Relaxed structures from a DFT study of CH3OH adsorbed on Al/Ir-terminated IrAl(110)

They can include metastable forms and reference structures, such as a clean host or a free molecule. Learned potentials proposed many of the starting structures, and made any amorphous part.

A slab (Al32CH4Ir32O), relaxed in rev-vdW-DF2 with the first 32 atoms held:
70
Lattice="10.4141 0 0 -3.4714 9.8185 0 0 0 25" pbc="T T F"
Ir 0.868 1.227 6
Al 3.471 1.227 6
Ir 6.075 1.227 6
Al 8.678 1.227 6
Al 0 3.682 6
Ir 2.603 3.682 6
Al 5.207 3.682 6
Ir 7.81 3.682 6
Ir -0.868 6.136 6
Al 1.736 6.136 6
Ir 4.339 6.136 6
Al 6.943 6.136 6
Al -1.736 8.591 6
Ir 0.868 8.591 6
Al 3.471 8.591 6
Ir 6.075 8.591 6
Al 0 0 8.126
Ir 2.603 0 8.126
Al 5.207 0 8.126
Ir 7.81 0 8.126
Ir -0.868 2.455 8.126
Al 1.736 2.455 8.126
Ir 4.339 2.455 8.126
Al 6.943 2.455 8.126
Al -1.736 4.909 8.126
Ir 0.868 4.909 8.126
Al 3.471 4.909 8.126
Ir 6.075 4.909 8.126
Ir -2.603 7.364 8.126
Al 0 7.364 8.126
Ir 2.603 7.364 8.126
Al 5.207 7.364 8.126
Ir 0.869 1.226 10.194
Ir 6.076 1.229 10.198
Ir 2.602 3.684 10.194
Ir 7.809 3.68 10.198
Ir -0.867 6.138 10.2
Ir 4.337 6.137 10.194
Ir 0.866 8.59 10.2
Ir 6.076 8.59 10.196
Al 3.472 1.226 10.271
Al 8.672 1.23 10.281
Al -0.001 3.683 10.271
Al 5.214 3.679 10.279
Al 1.736 6.137 10.278
Al 6.943 6.136 10.273
Al -1.736 8.591 10.277
Al 3.47 8.593 10.273
Ir 2.604 0.003 12.277
Ir 7.801 0.002 12.278
Ir -0.871 2.463 12.273
Ir 4.342 2.452 12.269
Ir 0.868 4.905 12.278
Ir 6.079 4.906 12.279
Ir 2.607 7.367 12.278
Ir 7.806 7.363 12.279
Al 5.21 0.006 12.517
Al 10.41 0.002 12.499
Al 1.736 2.455 12.511
Al 3.475 4.911 12.508
Al 8.672 4.905 12.5
Al 0 7.364 12.514
Al 5.206 7.359 12.518
Al 6.946 2.437 12.762
O 6.782 2.619 14.759
H 6.39 3.514 14.88
H 8.19 1.343 15.519
H 8.698 3.061 15.523
C 7.862 2.371 15.705
H 7.47 2.475 16.724

A slab (Al32CH4Ir32O), relaxed in rev-vdW-DF2 with the first 32 atoms held:
70
Lattice="10.4141 0 0 -3.4714 9.8185 0 0 0 25" pbc="T T F"
Ir 0.868 1.227 6
Al 3.471 1.227 6
Ir 6.075 1.227 6
Al 8.678 1.227 6
Al 0 3.682 6
Ir 2.603 3.682 6
Al 5.207 3.682 6
Ir 7.81 3.682 6
Ir -0.868 6.136 6
Al 1.736 6.136 6
Ir 4.339 6.136 6
Al 6.943 6.136 6
Al -1.736 8.591 6
Ir 0.868 8.591 6
Al 3.471 8.591 6
Ir 6.075 8.591 6
Al 0 0 8.126
Ir 2.603 0 8.126
Al 5.207 0 8.126
Ir 7.81 0 8.126
Ir -0.868 2.455 8.126
Al 1.736 2.455 8.126
Ir 4.339 2.455 8.126
Al 6.943 2.455 8.126
Al -1.736 4.909 8.126
Ir 0.868 4.909 8.126
Al 3.471 4.909 8.126
Ir 6.075 4.909 8.126
Ir -2.603 7.364 8.126
Al 0 7.364 8.126
Ir 2.603 7.364 8.126
Al 5.207 7.364 8.126
Ir 0.866 1.226 10.198
Ir 6.073 1.229 10.194
Ir 2.604 3.684 10.2
Ir 7.809 3.683 10.194
Ir -0.867 6.136 10.196
Ir 4.338 6.136 10.2
Ir 0.869 8.59 10.194
Ir 6.076 8.593 10.198
Al 3.47 1.229 10.271
Al 8.685 1.225 10.279
Al 0 3.681 10.273
Al 5.207 3.683 10.278
Al 1.735 6.136 10.277
Al 6.941 6.138 10.273
Al -1.742 8.594 10.281
Al 3.472 8.59 10.271
Ir 2.6 0.009 12.273
Ir -0.863 2.452 12.279
Ir 4.339 2.451 12.278
Ir 0.863 4.908 12.279
Ir 6.078 4.913 12.278
Ir 2.604 7.367 12.277
Ir 7.801 7.367 12.278
Ir 4.342 9.816 12.269
Al 5.207 0.001 12.511
Al 1.729 2.45 12.5
Al 6.947 2.457 12.508
Al 3.472 4.91 12.514
Al 8.677 4.905 12.518
Al -0.004 7.366 12.499
Al 5.21 7.37 12.517
Al 6.946 9.801 12.763
O 10.256 0.173 14.761
H 9.873 1.073 14.878
H 1.766 0.599 15.515
H -2.234 8.705 15.528
C -2.55 9.739 15.705
H 0.535 0.039 16.725

A slab (Al32CH4Ir32O), relaxed in rev-vdW-DF2 with the first 32 atoms held:
70
Lattice="10.4141 0 0 -3.4714 9.8185 0 0 0 25" pbc="T T F"
Ir 0.868 1.227 6
Al 3.471 1.227 6
Ir 6.075 1.227 6
Al 8.678 1.227 6
Al 0 3.682 6
Ir 2.603 3.682 6
Al 5.207 3.682 6
Ir 7.81 3.682 6
Ir -0.868 6.136 6
Al 1.736 6.136 6
Ir 4.339 6.136 6
Al 6.943 6.136 6
Al -1.736 8.591 6
Ir 0.868 8.591 6
Al 3.471 8.591 6
Ir 6.075 8.591 6
Al 0 0 8.126
Ir 2.603 0 8.126
Al 5.207 0 8.126
Ir 7.81 0 8.126
Ir -0.868 2.455 8.126
Al 1.736 2.455 8.126
Ir 4.339 2.455 8.126
Al 6.943 2.455 8.126
Al -1.736 4.909 8.126
Ir 0.868 4.909 8.126
Al 3.471 4.909 8.126
Ir 6.075 4.909 8.126
Ir -2.603 7.364 8.126
Al 0 7.364 8.126
Ir 2.603 7.364 8.126
Al 5.207 7.364 8.126
Ir 0.867 1.225 10.198
Ir 6.074 1.228 10.196
Ir 2.605 3.683 10.2
Ir 7.809 3.682 10.194
Ir -0.865 6.136 10.194
Ir 4.339 6.135 10.2
Ir 0.869 8.59 10.194
Ir 6.076 8.592 10.198
Al 3.47 1.228 10.273
Al 8.683 1.222 10.281
Al 0.001 3.681 10.271
Al 5.207 3.681 10.277
Al 1.736 6.137 10.278
Al 6.941 6.137 10.271
Al -1.741 8.597 10.279
Al 3.473 8.59 10.272
Ir 2.598 0.004 12.279
Ir -0.859 2.454 12.273
Ir 4.34 2.45 12.279
Ir 0.864 4.908 12.278
Ir 6.077 4.91 12.277
Ir 2.605 7.368 12.278
Ir 7.807 7.365 12.269
Ir 4.344 9.81 12.277
Al 1.733 2.447 12.501
Al 6.946 2.451 12.499
Al -1.736 4.909 12.511
Al 3.471 4.91 12.514
Al 0.001 7.368 12.508
Al 5.211 7.369 12.517
Al 1.732 9.816 12.518
Al 6.925 9.815 12.762
O -3.268 9.724 14.76
H -2.294 9.68 14.889
H 8.912 0.748 15.516
H -0.091 1.852 15.518
C 9.989 0.821 15.703
H 10.227 0.496 16.723

A slab (Al32CH4Ir32O), relaxed in rev-vdW-DF2 with the first 32 atoms held:
70
Lattice="10.4141 0 0 -3.4714 9.8185 0 0 0 25" pbc="T T F"
Ir 0.868 1.227 6
Al 3.471 1.227 6
Ir 6.075 1.227 6
Al 8.678 1.227 6
Al 0 3.682 6
Ir 2.603 3.682 6
Al 5.207 3.682 6
Ir 7.81 3.682 6
Ir -0.868 6.136 6
Al 1.736 6.136 6
Ir 4.339 6.136 6
Al 6.943 6.136 6
Al -1.736 8.591 6
Ir 0.868 8.591 6
Al 3.471 8.591 6
Ir 6.075 8.591 6
Al 0 0 8.126
Ir 2.603 0 8.126
Al 5.207 0 8.126
Ir 7.81 0 8.126
Ir -0.868 2.455 8.126
Al 1.736 2.455 8.126
Ir 4.339 2.455 8.126
Al 6.943 2.455 8.126
Al -1.736 4.909 8.126
Ir 0.868 4.909 8.126
Al 3.471 4.909 8.126
Ir 6.075 4.909 8.126
Ir -2.603 7.364 8.126
Al 0 7.364 8.126
Ir 2.603 7.364 8.126
Al 5.207 7.364 8.126
Ir 0.844 1.244 10.211
Ir 6.072 1.225 10.196
Ir 2.602 3.686 10.196
Ir 7.835 3.664 10.21
Ir -0.864 6.138 10.195
Ir 4.342 6.136 10.197
Ir 0.864 8.595 10.198
Ir 6.072 8.589 10.195
Al 3.466 1.228 10.274
Al 8.672 1.219 10.295
Al 0.005 3.689 10.3
Al 5.209 3.684 10.277
Al 1.741 6.146 10.271
Al 6.943 6.133 10.273
Al -1.736 8.594 10.277
Al 3.467 8.587 10.274
Ir 2.594 0.013 12.279
Ir 4.329 2.457 12.279
Ir 9.521 2.459 12.349
Ir 0.891 4.947 12.285
Ir 6.08 4.911 12.28
Ir 2.602 7.369 12.284
Ir 7.81 7.357 12.278
Ir 4.321 9.797 12.295
Al 6.896 2.439 12.463
Al 1.752 2.479 12.472
Al -1.728 4.939 12.462
Al 3.488 4.923 12.536
Al 0 7.389 12.534
Al 5.202 7.355 12.543
Al 1.723 9.815 12.541
Al 6.937 9.772 12.457
H 8.843 1.456 14.727
O 9.559 2.126 14.673
H 8.326 3.677 15.403
H -0.313 3.942 15.441
C -1.111 3.208 15.601
H 9.343 2.821 16.629

A slab (Al32CH4Ir32O), relaxed in rev-vdW-DF2 with the first 32 atoms held:
70
Lattice="10.4141 0 0 -3.4714 9.8185 0 0 0 25" pbc="T T F"
Ir 0.868 1.227 6
Al 3.471 1.227 6
Ir 6.075 1.227 6
Al 8.678 1.227 6
Al 0 3.682 6
Ir 2.603 3.682 6
Al 5.207 3.682 6
Ir 7.81 3.682 6
Ir -0.868 6.136 6
Al 1.736 6.136 6
Ir 4.339 6.136 6
Al 6.943 6.136 6
Al -1.736 8.591 6
Ir 0.868 8.591 6
Al 3.471 8.591 6
Ir 6.075 8.591 6
Al 0 0 8.126
Ir 2.603 0 8.126
Al 5.207 0 8.126
Ir 7.81 0 8.126
Ir -0.868 2.455 8.126
Al 1.736 2.455 8.126
Ir 4.339 2.455 8.126
Al 6.943 2.455 8.126
Al -1.736 4.909 8.126
Ir 0.868 4.909 8.126
Al 3.471 4.909 8.126
Ir 6.075 4.909 8.126
Ir -2.603 7.364 8.126
Al 0 7.364 8.126
Ir 2.603 7.364 8.126
Al 5.207 7.364 8.126
Ir 0.867 1.229 10.194
Ir 6.074 1.226 10.198
Ir 2.603 3.683 10.196
Ir 7.812 3.683 10.2
Ir -0.869 6.135 10.2
Ir 4.341 6.136 10.194
Ir 0.869 8.593 10.198
Ir 6.076 8.589 10.194
Al 3.478 1.224 10.281
Al 8.678 1.229 10.271
Al 0 3.682 10.277
Al 5.208 3.681 10.272
Al 1.735 6.137 10.273
Al 6.943 6.136 10.278
Al -1.735 8.59 10.271
Al 3.464 8.594 10.279
Ir 7.808 0.003 12.269
Ir 4.349 2.453 12.277
Ir 9.546 2.452 12.277
Ir 0.872 4.91 12.279
Ir 6.071 4.906 12.278
Ir -2.603 7.368 12.278
Ir 2.598 7.368 12.279
Ir -0.865 9.81 12.272
Al 0 0 12.511
Al 6.94 2.449 12.516
Al 1.74 2.453 12.499
Al -1.736 4.909 12.514
Al 3.472 4.914 12.518
Al 0.007 7.369 12.501
Al 5.203 7.362 12.508
Al 5.205 0.018 12.761
O 1.891 9.659 14.759
H 2.25 8.752 14.889
H 4.011 1.179 15.514
H -0.048 9.305 15.512
C 4.29 0.137 15.7
H 4.672 0.014 16.721
